Relaxed structures: Ag9In4 with Cu on 14 of 36 Ag sites and Ga on 3 of 16 In sites

The cell and atoms relaxed within their starting symmetry. The learned potential PET-MAD chose the sites of any additives.

The crystal (Ag22Cu14Ga3In13), relaxed in r2SCAN:
{"group": "Cm", "cell": {"a": 13.455, "b": 13.516, "c": 9.533, "beta": 90.82}, "sites": [["Ag", "2a", 0.0022, 0, 0.6494], ["Ag", "2a", 0.2019, 0, 0.5539], ["Ag", "2a", 0.316, 0.5, 0.5308], ["Ag", "2a", 0.4986, 0.5, 0.3501], ["Ag", "2a", 0.4987, 0, 0.1504], ["Ag", "2a", 0.4999, 0, 0.8596], ["Ag", "4b", 0.119, 0.3233, 0.1953], ["Ag", "4b", 0.177, 0.3203, 0.497], ["Ag", "4b", 0.1778, 0.359, 0.827], ["Ag", "4b", 0.1842, 0.1814, 0.0022], ["Ag", "4b", 0.3217, 0.1211, 0.7968], ["Ag", "4b", 0.3247, 0.1762, 0.4984], ["Ag", "4b", 0.3721, 0.1784, 0.1935], ["Ag", "4b", 0.4957, 0.3028, 0.4475], ["Cu", "2a", 0.0948, 0, 0.093], ["Cu", "2a", 0.1579, 0, 0.843], ["Cu", "2a", 0.1608, 0.5, 0.337], ["Cu", "2a", 0.3353, 0.5, 0.8385], ["Cu", "2a", 0.3378, 0, 0.3374], ["Cu", "2a", 0.4046, 0.5, 0.0894], ["Cu", "4b", 0.0003, 0.3362, 0.6633], ["Cu", "4b", 0.3341, 0.3326, 0.0007], ["Cu", "4b", 0.4982, 0.3419, 0.1563], ["Cu", "4b", 0.499, 0.406, 0.9057], ["Ga", "2a", 0.4009, 0, 0.6019], ["Ga", "4b", 0.4996, 0.1044, 0.397], ["In", "2a", 0.1222, 0.5, 0.6241], ["In", "2a", 0.2011, 0.5, 0.0499], ["In", "2a", 0.2996, 0, 0.0483], ["In", "4b", 0.1244, 0.1727, 0.6983], ["In", "4b", 0.1724, 0.1261, 0.3011], ["In", "4b", 0.3216, 0.3715, 0.2879], ["In", "4b", 0.37, 0.3256, 0.7037], ["In", "4b", 0.4919, 0.2035, 0.95]]}
